Relaxed structures: R3m MoS2(0001) on I4122 CdAs2(100)

9 cells of MoS2(0001) on 2 of CdAs2(100), with [1-210] along [01-1]; the film is strained by −1.4% and −3.1% in the plane and +1.6% along its normal. The learned potential PET-MAD placed the film on the substrate, for up to three pairs of terminations. DFT then relaxed up to 6 Å on each side of the interface, with the rest of the substrate held and the rest of the film rigid, and the same atoms of each slab alone.

The interface (48 As, 24 Cd, 36 Mo and 72 S atoms), relaxed in r2SCAN+rVV10:
180
Lattice="4.7008 7.9968 0 -4.7008 7.9968 0 0 0 61.44" pbc="T T F"
Cd 0.081 0.507 6.695
Cd 0.081 8.504 6.695
As -2.71 10.205 6.784
As 1.991 10.205 6.784
As 0.592 3.607 8.222
As 0.592 11.603 8.222
As -1.85 8.545 8.395
As 2.851 8.545 8.395
As -0.537 2.097 9.791
As -0.538 10.094 9.791
Cd 2.3 4.062 10.21
Cd 2.3 12.059 10.21
Cd -3.612 8.087 10.473
Cd 1.089 8.087 10.473
As -0.594 5.995 10.834
As -0.594 13.991 10.834
As 0.588 4.482 12.332
As -1.763 7.513 12.332
As 2.938 7.513 12.332
As 0.588 12.479 12.332
As -2.938 5.998 13.847
As 1.763 5.998 13.847
Cd 0 0 14.331
Cd -1.175 3.998 14.331
Cd 0 7.997 14.331
Cd -1.175 11.995 14.331
As -2.938 9.996 14.815
As 1.763 9.996 14.815
As 0.588 3.514 16.33
As -1.763 8.481 16.33
As 2.938 8.481 16.33
As 0.588 11.511 16.33
As -0.588 1.999 17.846
As -0.588 9.996 17.846
Cd -2.35 3.998 18.33
Cd 2.35 3.998 18.33
Cd -3.526 7.997 18.33
Cd 1.175 7.997 18.33
As -0.588 5.998 18.814
As -0.588 13.994 18.814
As 0.588 4.482 20.329
As -1.763 7.513 20.329
As 2.938 7.513 20.329
As 0.588 12.479 20.329
As -2.938 5.998 21.844
As 1.763 5.998 21.844
Cd 0 0 22.328
Cd -1.175 3.998 22.328
Cd 0 7.997 22.328
Cd -1.175 11.995 22.328
As -2.938 9.996 22.812
As 1.763 9.996 22.812
As 0.588 3.514 24.327
As -1.763 8.481 24.327
As 2.938 8.481 24.327
As 0.588 11.511 24.327
As -0.581 1.994 25.84
As -0.585 9.993 25.84
Cd -2.281 4.074 26.205
Cd -2.301 12.066 26.207
Cd 1.214 8.047 26.436
Cd -3.473 8.052 26.448
As -0.621 14.033 26.822
As -0.628 6.056 26.897
As 0.685 4.531 28.346
As 0.645 12.479 28.268
As -1.74 7.638 28.418
As 3.011 7.641 28.354
As -3.172 6.211 29.788
As 1.613 6.292 29.795
Cd -1.143 4.691 30.18
Cd -1.09 12.709 30.216
S 0.466 1.566 32.892
S -1.095 4.232 32.903
S 2.026 4.226 32.896
S -2.665 6.916 32.91
S 0.452 6.903 32.901
S 3.595 6.903 32.882
S -1.11 9.565 32.892
S 2.027 9.559 32.881
S 0.447 12.236 32.874
Mo 0.464 3.345 34.484
Mo -1.107 6.019 34.484
Mo 2.025 6.016 34.467
Mo -2.673 8.687 34.486
Mo 0.46 8.684 34.472
Mo 3.595 8.685 34.469
Mo -1.108 11.35 34.474
Mo 2.025 11.347 34.46
Mo 0.464 14.018 34.464
S 3.594 6.899 36.044
S 2.028 9.569 36.044
S 0.464 12.234 36.041
S 0.455 1.566 36.06
S -1.113 4.227 36.05
S 2.03 4.237 36.055
S -2.677 6.898 36.06
S 0.465 6.902 36.056
S -1.101 9.569 36.056
S -1.105 2.426 39.177
S -2.672 5.091 39.177
S 0.462 5.091 39.177
S -4.239 7.757 39.177
S -1.105 7.757 39.177
S 2.029 7.757 39.177
S -2.672 10.423 39.177
S 0.462 10.423 39.177
S -1.105 13.088 39.177
Mo 0.463 1.543 40.753
Mo -1.104 4.209 40.753
Mo 2.03 4.209 40.753
Mo -2.671 6.875 40.753
Mo 0.463 6.875 40.753
Mo 3.597 6.875 40.753
Mo -1.104 9.54 40.753
Mo 2.03 9.54 40.753
Mo 0.463 12.206 40.753
S -1.103 2.425 42.328
S -2.67 5.091 42.328
S 0.464 5.091 42.328
S -4.237 7.756 42.328
S -1.103 7.756 42.328
S 2.031 7.756 42.328
S -2.67 10.422 42.328
S 0.464 10.422 42.328
S -1.103 13.088 42.328
S 0.462 3.314 45.475
S -1.105 5.98 45.475
S 2.029 5.98 45.475
S -2.672 8.646 45.475
S 0.462 8.646 45.475
S 3.596 8.646 45.475
S -1.105 11.311 45.475
S 2.029 11.311 45.475
S 0.462 13.977 45.475
Mo -1.104 2.432 47.052
Mo -2.671 5.097 47.052
Mo 0.463 5.097 47.052
Mo -4.238 7.763 47.052
Mo -1.104 7.763 47.052
Mo 2.03 7.763 47.052
Mo -2.671 10.429 47.052
Mo 0.463 10.429 47.052
Mo -1.104 13.094 47.052
S 0.464 3.314 48.627
S -1.103 5.979 48.627
S 2.031 5.979 48.627
S -2.67 8.645 48.627
S 0.464 8.645 48.627
S 3.598 8.645 48.627
S -1.103 11.311 48.627
S 2.031 11.311 48.627
S 0.464 13.976 48.627
S 0.459 1.504 51.663
S -1.108 4.17 51.663
S 2.026 4.17 51.663
S -2.675 6.836 51.663
S 0.459 6.836 51.663
S 3.593 6.836 51.663
S -1.108 9.501 51.663
S 2.026 9.501 51.663
S 0.459 12.167 51.663
Mo 0.459 3.289 53.238
Mo -1.108 5.954 53.238
Mo 2.026 5.954 53.238
Mo -2.675 8.62 53.238
Mo 0.459 8.62 53.238
Mo 3.593 8.62 53.238
Mo -1.108 11.286 53.238
Mo 2.026 11.286 53.238
Mo 0.459 13.951 53.238
S 0.46 1.505 54.814
S -1.107 4.171 54.814
S 2.027 4.171 54.814
S -2.674 6.837 54.814
S 0.46 6.837 54.814
S 3.594 6.837 54.814
S -1.107 9.502 54.814
S 2.027 9.502 54.814
S 0.46 12.168 54.814

The strained slab of R3m MoS2(0001) alone (36 Mo and 72 S atoms), relaxed in r2SCAN+rVV10:
108
Lattice="4.7008 7.9968 0 -4.7008 7.9968 0 0 0 35.84" pbc="T T F"
S 0.469 1.565 6.975
S -1.099 4.231 6.975
S 2.035 4.231 6.975
S -2.665 6.897 6.975
S 0.468 6.896 6.975
S 3.602 6.896 6.975
S -1.099 9.562 6.975
S 2.035 9.562 6.975
S 0.469 12.227 6.975
Mo 0.468 3.348 8.553
Mo -1.098 6.014 8.553
Mo 2.035 6.014 8.554
Mo -2.666 8.679 8.554
Mo 0.468 8.679 8.553
Mo 3.602 8.679 8.553
Mo -1.099 11.345 8.553
Mo 2.035 11.345 8.554
Mo 0.468 14.011 8.553
S 0.468 1.566 10.131
S -1.098 4.231 10.131
S 2.035 4.231 10.131
S -2.666 6.896 10.131
S 0.468 6.896 10.131
S 3.603 6.896 10.131
S -1.098 9.562 10.131
S 2.035 9.562 10.131
S 0.468 12.228 10.131
S -1.097 2.433 13.195
S -2.664 5.099 13.195
S 0.47 5.099 13.195
S -4.231 7.765 13.195
S -1.097 7.765 13.195
S 2.037 7.765 13.195
S -2.664 10.43 13.195
S 0.47 10.43 13.195
S -1.097 13.096 13.195
Mo 0.471 1.551 14.771
Mo -1.097 4.216 14.771
Mo 2.037 4.216 14.771
Mo -2.663 6.882 14.771
Mo 0.47 6.882 14.771
Mo 3.604 6.882 14.771
Mo -1.097 9.548 14.771
Mo 2.037 9.548 14.771
Mo 0.471 12.213 14.771
S -1.095 2.433 16.346
S -2.662 5.098 16.346
S 0.472 5.098 16.346
S -4.229 7.764 16.346
S -1.095 7.764 16.346
S 2.039 7.764 16.346
S -2.662 10.43 16.346
S 0.471 10.43 16.346
S -1.095 13.095 16.346
S 0.47 3.322 19.493
S -1.097 5.988 19.493
S 2.037 5.988 19.493
S -2.664 8.653 19.493
S 0.47 8.653 19.493
S 3.603 8.653 19.493
S -1.097 11.319 19.493
S 2.037 11.319 19.493
S 0.47 13.984 19.493
Mo -1.097 2.439 21.07
Mo -2.663 5.105 21.07
Mo 0.471 5.105 21.07
Mo -4.23 7.771 21.07
Mo -1.096 7.771 21.07
Mo 2.037 7.771 21.07
Mo -2.663 10.436 21.07
Mo 0.47 10.436 21.07
Mo -1.097 13.102 21.07
S 0.472 3.321 22.645
S -1.095 5.987 22.645
S 2.038 5.987 22.645
S -2.662 8.653 22.645
S 0.471 8.653 22.645
S 3.605 8.653 22.645
S -1.095 11.318 22.645
S 2.039 11.318 22.645
S 0.472 13.984 22.645
S 0.466 1.512 25.681
S -1.101 4.178 25.681
S 2.033 4.178 25.681
S -2.668 6.843 25.681
S 0.466 6.843 25.681
S 3.6 6.843 25.681
S -1.101 9.509 25.681
S 2.033 9.509 25.681
S 0.466 12.175 25.681
Mo 0.466 3.296 27.255
Mo -1.101 5.962 27.255
Mo 2.033 5.962 27.255
Mo -2.668 8.628 27.255
Mo 0.466 8.628 27.255
Mo 3.6 8.628 27.255
Mo -1.101 11.293 27.255
Mo 2.033 11.293 27.255
Mo 0.466 13.959 27.255
S 0.468 1.513 28.831
S -1.099 4.179 28.831
S 2.034 4.179 28.831
S -2.666 6.844 28.831
S 0.468 6.844 28.831
S 3.601 6.844 28.831
S -1.099 9.51 28.831
S 2.034 9.51 28.831
S 0.467 12.175 28.831
